Relaxed point defects in Cr5N6 (P63/mcm)

Each is one defect in a periodic cell, named by the atoms that it adds and removes. Nearby atoms may have rearranged, and its site needn't be the most stable one. Unless it was free, the lattice is the bulk crystal's, which may come from another functional.

One interstitial Ne atom (Cr40N48Ne), relaxed in r2SCAN with the lattice free:
89
Lattice="4.6994 -8.1525 0.0005 14.1092 -8.1461 0 -4.6944 16.3073 10.096" pbc="T T T"
N 17.278 -13.614 1.336
N 14.845 -12.209 1.335
N 12.583 -10.801 1.339
N 14.914 -9.544 1.336
N 12.489 -8.14 1.333
N 5.518 -6.723 1.339
N 7.871 -5.474 1.332
N 5.441 -4.075 1.335
N 3.176 -2.644 1.334
N 10.264 -6.66 1.382
N 5.554 -1.456 1.379
N 3.016 0.009 1.38
Cr 15.697 -10.874 2.523
Cr 13.346 -9.466 2.529
Cr 10.956 -8.137 2.537
Cr 8.639 -6.799 2.537
Cr 13.346 -6.8 2.525
Cr 6.294 -5.394 2.527
Cr 11.009 -5.37 2.547
Cr 3.898 -4.062 2.524
Cr 8.602 -4.06 2.524
Cr 6.302 -2.746 2.544
Cr 3.939 -1.323 2.54
Cr 1.525 0.011 2.546
N 14.929 -6.715 3.721
N 12.582 -5.459 3.718
N 10.146 -4.053 3.717
N 7.883 -2.649 3.72
N 12.582 -2.647 3.717
N 5.522 -1.396 3.726
N 10.221 -1.392 3.719
N 3.084 0.012 3.727
N 7.796 0.017 3.717
N 5.531 1.436 3.727
N 3.17 2.69 3.715
N 0.741 4.083 3.717
Cr 14.115 -5.417 5.043
Cr 9.415 -2.709 5.043
Cr 7.058 -1.347 5.044
Cr 11.762 -1.346 5.044
Cr 2.361 1.372 5.043
Cr 7.065 1.372 5.043
Cr 4.709 2.734 5.044
Cr 0.01 5.441 5.045
N 13.388 -4.044 6.369
N 10.962 -2.652 6.372
N 8.598 -1.401 6.364
N 6.334 0.023 6.37
N 11.047 0.026 6.359
N 3.913 1.43 6.366
N 8.61 1.434 6.36
N 1.548 2.682 6.373
N 6.244 2.685 6.37
N 3.984 4.093 6.369
N 1.552 5.498 6.368
N -0.798 6.749 6.369
Cr 12.605 0.023 7.539
Cr 7.827 2.782 7.54
Cr 3.121 5.406 7.545
Cr 5.491 6.835 7.55
Cr 3.174 8.173 7.549
Cr 10.191 1.358 7.551
Cr 5.527 4.096 7.563
Cr 10.232 4.098 7.561
Cr 7.836 5.43 7.565
Cr 0.784 6.836 7.561
Cr 0.784 9.502 7.563
Cr -1.567 10.91 7.561
N 11.113 0.025 8.705
N 8.574 1.49 8.705
N 3.865 6.694 8.711
N -0.789 9.577 8.749
N 10.954 2.68 8.756
N 3.983 4.087 8.751
N 8.688 4.104 8.75
N 1.547 5.494 8.75
N 6.256 5.507 8.755
N 8.613 6.758 8.752
N 1.641 8.172 8.753
N 1.547 10.838 8.752
Cr 11.797 1.397 10.092
Cr 9.42 2.77 10.092
Cr 4.721 5.428 10.092
Cr 9.425 5.46 10.092
Cr 2.339 6.803 10.092
Cr 7.094 6.807 10.091
Ne 4.719 8.175 10.092
Cr 2.348 9.547 10.091
Cr 0.015 10.892 10.092
